Relaxed structures from a DFT study of O3 adsorbed on bare Cu2O(111)

They can include metastable forms and reference structures, such as a clean host or a free molecule. Learned potentials proposed many of the starting structures, and made any amorphous part.

A slab (Cu64O35), relaxed in r2SCAN+rVV10 with the first 48 atoms held:
99
Lattice="11.9648 0 0 -5.9824 10.3618 0 0 0 26" pbc="T T F"
O 3.5 1.739 5
O 9.482 1.739 5
O 0.509 6.92 5
O 6.491 6.92 5
Cu -1.04 2.603 5.627
Cu 4.942 2.603 5.627
Cu -4.031 7.784 5.627
Cu 1.951 7.784 5.627
Cu 3.378 0.077 5.687
Cu 9.361 0.077 5.687
Cu 2.124 2.662 5.716
Cu 8.107 2.662 5.716
Cu 0.387 5.258 5.687
Cu 6.369 5.258 5.687
Cu -0.867 7.843 5.716
Cu 5.116 7.843 5.716
O 0.505 3.472 6.111
O 6.487 3.472 6.111
O -2.486 8.653 6.111
O 3.496 8.653 6.111
Cu -2.011 4.684 6.224
Cu 3.971 4.684 6.224
Cu -5.002 9.865 6.224
Cu 0.98 9.865 6.224
O -0.15 0.395 7.472
O 5.833 0.395 7.472
O -3.141 5.576 7.472
O 2.841 5.576 7.472
Cu 0.05 3.676 7.914
Cu 6.032 3.676 7.914
Cu -2.941 8.857 7.914
Cu 3.041 8.857 7.914
Cu 1.334 1.229 8.211
Cu 4.325 1.218 8.158
Cu 7.316 1.229 8.211
Cu 10.307 1.218 8.158
Cu -1.658 6.41 8.211
Cu 1.334 6.399 8.158
Cu 4.325 6.41 8.211
Cu 7.316 6.399 8.158
Cu 2.772 3.872 8.253
Cu 8.754 3.872 8.253
Cu -0.219 9.053 8.253
Cu 5.763 9.053 8.253
O 2.842 2.11 8.836
O 8.824 2.11 8.836
O -0.149 7.291 8.836
O 5.833 7.291 8.836
O -0.226 3.738 9.742
O 5.724 3.768 9.748
O -3.189 8.938 9.745
O 2.707 9.052 9.72
Cu 7.246 4.699 10.283
Cu 1.182 9.944 10.284
Cu 4.269 9.904 10.254
Cu -1.678 4.666 10.398
Cu 1.249 4.664 10.388
Cu 4.24 4.686 10.351
Cu -3.175 7.213 10.448
Cu 2.738 7.332 10.381
Cu -4.66 9.855 10.395
Cu -0.205 2.018 10.454
Cu 5.719 2.067 10.492
Cu -1.723 9.816 10.484
Cu 8.871 1.778 10.665
Cu 2.784 1.958 10.664
Cu 5.932 6.97 10.669
Cu -0.132 7.168 10.669
O 2.755 5.592 10.982
O 11.76 0.279 11.086
O 8.776 5.47 11.072
O 5.72 0.355 11.19
Cu 5.493 9.162 12.246
Cu 8.485 4.018 12.274
O 9.007 1.156 12.446
O 2.7 1.87 12.494
O 6.098 6.428 12.451
O -0.094 7.069 12.516
Cu 2.69 4.915 12.703
Cu 0.572 9.817 12.659
Cu 2.735 0.064 12.763
Cu 10.289 2.437 12.803
Cu 1.108 2.767 12.757
Cu -0.168 5.24 12.753
Cu 7.423 7.658 12.784
Cu -1.657 8.021 12.75
Cu 7.469 2.006 12.999
Cu 3.075 9.766 13.031
Cu 4.327 2.587 13.085
Cu 6.207 4.636 13.075
Cu 1.554 7.634 13.079
Cu 4.566 7.238 13.194
O -0.401 3.56 13.35
O -3.212 8.729 13.329
O 6.052 2.897 13.602
O 3.12 8.138 13.809
O 3.197 3.939 14.202
O 4.862 5.471 14.357
O 4.052 4.674 15.078

A slab (Cu64O35), relaxed in r2SCAN+rVV10 with the first 48 atoms held:
99
Lattice="11.9648 0 0 -5.9824 10.3618 0 0 0 26" pbc="T T F"
O 3.5 1.739 5
O 9.482 1.739 5
O 0.509 6.92 5
O 6.491 6.92 5
Cu -1.04 2.603 5.627
Cu 4.942 2.603 5.627
Cu -4.031 7.784 5.627
Cu 1.951 7.784 5.627
Cu 3.378 0.077 5.687
Cu 9.361 0.077 5.687
Cu 2.124 2.662 5.716
Cu 8.107 2.662 5.716
Cu 0.387 5.258 5.687
Cu 6.369 5.258 5.687
Cu -0.867 7.843 5.716
Cu 5.116 7.843 5.716
O 0.505 3.472 6.111
O 6.487 3.472 6.111
O -2.486 8.653 6.111
O 3.496 8.653 6.111
Cu -2.011 4.684 6.224
Cu 3.971 4.684 6.224
Cu -5.002 9.865 6.224
Cu 0.98 9.865 6.224
O -0.15 0.395 7.472
O 5.833 0.395 7.472
O -3.141 5.576 7.472
O 2.841 5.576 7.472
Cu 0.05 3.676 7.914
Cu 6.032 3.676 7.914
Cu -2.941 8.857 7.914
Cu 3.041 8.857 7.914
Cu 1.334 1.229 8.211
Cu 4.325 1.218 8.158
Cu 7.316 1.229 8.211
Cu 10.307 1.218 8.158
Cu -1.658 6.41 8.211
Cu 1.334 6.399 8.158
Cu 4.325 6.41 8.211
Cu 7.316 6.399 8.158
Cu 2.772 3.872 8.253
Cu 8.754 3.872 8.253
Cu -0.219 9.053 8.253
Cu 5.763 9.053 8.253
O 2.842 2.11 8.836
O 8.824 2.11 8.836
O -0.149 7.291 8.836
O 5.833 7.291 8.836
O -0.253 3.8 9.735
O 5.706 3.803 9.728
O 2.716 8.942 9.738
O -3.252 8.989 9.733
Cu -1.756 4.729 10.273
Cu 1.29 4.688 10.268
Cu 1.248 9.92 10.308
Cu -0.236 2.076 10.398
Cu 5.733 2.089 10.443
Cu 7.191 4.716 10.367
Cu -3.228 7.272 10.45
Cu 4.218 9.806 10.389
Cu -4.734 9.86 10.434
Cu -1.779 9.899 10.389
Cu 4.237 4.657 10.473
Cu 2.764 7.229 10.457
Cu 8.639 1.794 10.658
Cu 2.718 2.058 10.669
Cu -0.322 6.988 10.663
Cu 5.781 7.213 10.666
O 11.672 0.35 11.044
O 5.71 0.353 11.07
O 2.733 5.505 11.132
O 8.714 5.526 11.053
Cu 8.959 4.113 12.296
Cu 0.018 9.328 12.338
O 8.449 1.326 12.449
O 2.623 2.063 12.518
O -0.528 6.466 12.464
O 5.801 7.164 12.501
Cu 2.701 0.23 12.749
Cu 4.233 2.95 12.725
Cu 1.855 4.822 12.681
Cu 5.842 5.34 12.73
Cu -4.594 8.115 12.734
Cu 7.111 2.55 12.762
Cu -1.8 7.762 12.788
Cu -0.003 0.051 12.854
Cu 4.086 7.724 12.86
Cu 1.032 7.287 13.014
Cu 2.374 9.874 13.011
Cu 0.954 2.578 13.091
Cu -0.589 4.722 13.06
Cu 9.924 2.186 13.23
O 5.799 3.639 13.303
O -3.07 8.899 13.315
O 2.487 8.154 13.581
O -0.605 3.104 13.845
O 9.781 0.462 14.308
O 5.825 9.862 14.588
O 10.677 0.011 15.209

A slab (Cu64O35), relaxed in r2SCAN+rVV10 with the first 48 atoms held:
99
Lattice="11.9648 0 0 -5.9824 10.3618 0 0 0 26" pbc="T T F"
O 3.5 1.739 5
O 9.482 1.739 5
O 0.509 6.92 5
O 6.491 6.92 5
Cu -1.04 2.603 5.627
Cu 4.942 2.603 5.627
Cu -4.031 7.784 5.627
Cu 1.951 7.784 5.627
Cu 3.378 0.077 5.687
Cu 9.361 0.077 5.687
Cu 2.124 2.662 5.716
Cu 8.107 2.662 5.716
Cu 0.387 5.258 5.687
Cu 6.369 5.258 5.687
Cu -0.867 7.843 5.716
Cu 5.116 7.843 5.716
O 0.505 3.472 6.111
O 6.487 3.472 6.111
O -2.486 8.653 6.111
O 3.496 8.653 6.111
Cu -2.011 4.684 6.224
Cu 3.971 4.684 6.224
Cu -5.002 9.865 6.224
Cu 0.98 9.865 6.224
O -0.15 0.395 7.472
O 5.833 0.395 7.472
O -3.141 5.576 7.472
O 2.841 5.576 7.472
Cu 0.05 3.676 7.914
Cu 6.032 3.676 7.914
Cu -2.941 8.857 7.914
Cu 3.041 8.857 7.914
Cu 1.334 1.229 8.211
Cu 4.325 1.218 8.158
Cu 7.316 1.229 8.211
Cu 10.307 1.218 8.158
Cu -1.658 6.41 8.211
Cu 1.334 6.399 8.158
Cu 4.325 6.41 8.211
Cu 7.316 6.399 8.158
Cu 2.772 3.872 8.253
Cu 8.754 3.872 8.253
Cu -0.219 9.053 8.253
Cu 5.763 9.053 8.253
O 2.842 2.11 8.836
O 8.824 2.11 8.836
O -0.149 7.291 8.836
O 5.833 7.291 8.836
O -0.254 3.801 9.735
O 5.706 3.805 9.727
O 2.715 8.943 9.738
O -3.252 8.991 9.733
Cu -1.757 4.73 10.274
Cu 1.289 4.688 10.269
Cu 1.248 9.921 10.31
Cu -0.237 2.077 10.398
Cu 5.733 2.092 10.443
Cu 7.191 4.717 10.367
Cu 4.217 9.806 10.39
Cu -4.734 9.862 10.434
Cu -1.779 9.9 10.389
Cu 4.237 4.658 10.474
Cu 2.764 7.229 10.456
Cu -3.228 7.274 10.451
Cu 8.639 1.795 10.658
Cu 2.716 2.061 10.669
Cu -0.324 6.99 10.662
Cu 5.781 7.215 10.667
O 11.672 0.351 11.044
O 5.71 0.356 11.069
O 2.732 5.506 11.133
O 8.714 5.528 11.053
Cu 8.958 4.118 12.299
Cu 0.017 9.335 12.341
O 8.448 1.331 12.45
O 2.62 2.068 12.518
O -0.53 6.471 12.465
O 5.802 7.169 12.501
Cu 4.231 2.955 12.725
Cu 1.851 4.828 12.683
Cu 5.841 5.345 12.73
Cu -4.594 8.12 12.735
Cu 2.7 0.236 12.75
Cu 7.11 2.555 12.762
Cu -1.801 7.768 12.789
Cu -0.005 0.056 12.855
Cu 4.086 7.73 12.857
Cu 1.031 7.293 13.014
Cu 2.373 9.879 13.011
Cu 0.951 2.583 13.092
Cu -0.592 4.728 13.063
Cu 9.923 2.191 13.232
O 5.797 3.643 13.302
O -3.07 8.905 13.317
O 2.487 8.158 13.578
O -0.607 3.11 13.848
O 9.777 0.467 14.31
O 5.82 9.863 14.587
O 10.672 0.013 15.209

A slab (Cu64O35), relaxed in r2SCAN+rVV10 with the first 48 atoms held:
99
Lattice="11.9648 0 0 -5.9824 10.3618 0 0 0 26" pbc="T T F"
O 3.5 1.739 5
O 9.482 1.739 5
O 0.509 6.92 5
O 6.491 6.92 5
Cu -1.04 2.603 5.627
Cu 4.942 2.603 5.627
Cu -4.031 7.784 5.627
Cu 1.951 7.784 5.627
Cu 3.378 0.077 5.687
Cu 9.361 0.077 5.687
Cu 2.124 2.662 5.716
Cu 8.107 2.662 5.716
Cu 0.387 5.258 5.687
Cu 6.369 5.258 5.687
Cu -0.867 7.843 5.716
Cu 5.116 7.843 5.716
O 0.505 3.472 6.111
O 6.487 3.472 6.111
O -2.486 8.653 6.111
O 3.496 8.653 6.111
Cu -2.011 4.684 6.224
Cu 3.971 4.684 6.224
Cu -5.002 9.865 6.224
Cu 0.98 9.865 6.224
O -0.15 0.395 7.472
O 5.833 0.395 7.472
O -3.141 5.576 7.472
O 2.841 5.576 7.472
Cu 0.05 3.676 7.914
Cu 6.032 3.676 7.914
Cu -2.941 8.857 7.914
Cu 3.041 8.857 7.914
Cu 1.334 1.229 8.211
Cu 4.325 1.218 8.158
Cu 7.316 1.229 8.211
Cu 10.307 1.218 8.158
Cu -1.658 6.41 8.211
Cu 1.334 6.399 8.158
Cu 4.325 6.41 8.211
Cu 7.316 6.399 8.158
Cu 2.772 3.872 8.253
Cu 8.754 3.872 8.253
Cu -0.219 9.053 8.253
Cu 5.763 9.053 8.253
O 2.842 2.11 8.836
O 8.824 2.11 8.836
O -0.149 7.291 8.836
O 5.833 7.291 8.836
O -0.254 3.801 9.735
O 5.716 3.811 9.727
O 2.715 8.945 9.736
O -3.256 8.986 9.734
Cu -1.75 4.746 10.272
Cu 1.292 4.678 10.274
Cu 1.241 9.918 10.299
Cu -0.243 2.078 10.406
Cu 5.735 2.097 10.444
Cu 7.194 4.717 10.388
Cu 4.216 9.807 10.391
Cu -4.735 9.857 10.439
Cu -1.778 9.889 10.389
Cu 4.244 4.656 10.473
Cu 2.76 7.231 10.451
Cu -3.229 7.271 10.456
Cu 8.664 1.791 10.664
Cu 2.724 2.089 10.669
Cu -0.322 7.003 10.664
Cu 5.778 7.205 10.665
O 11.672 0.347 11.047
O 5.708 0.36 11.057
O 2.739 5.508 11.121
O 8.716 5.529 11.067
Cu 8.984 4.097 12.285
Cu 0.02 9.364 12.357
O 8.481 1.308 12.455
O 2.634 2.089 12.515
O -0.541 6.502 12.466
O 5.795 7.158 12.5
Cu 2.718 0.258 12.747
Cu 4.252 2.953 12.734
Cu 1.859 4.87 12.689
Cu 5.856 5.332 12.713
Cu -4.621 8.137 12.726
Cu 7.144 2.537 12.759
Cu -1.81 7.796 12.789
Cu -0.018 0.056 12.851
Cu 4.083 7.718 12.861
Cu 1.024 7.311 13.018
Cu 2.392 9.864 13.008
Cu 0.975 2.63 13.096
Cu -0.581 4.761 13.068
Cu 9.952 2.191 13.228
O 5.829 3.631 13.292
O -3.097 8.92 13.304
O 2.492 8.148 13.59
O -0.591 3.138 13.843
O 9.878 0.474 14.361
O 5.995 10.042 14.642
O 10.797 0.065 15.258
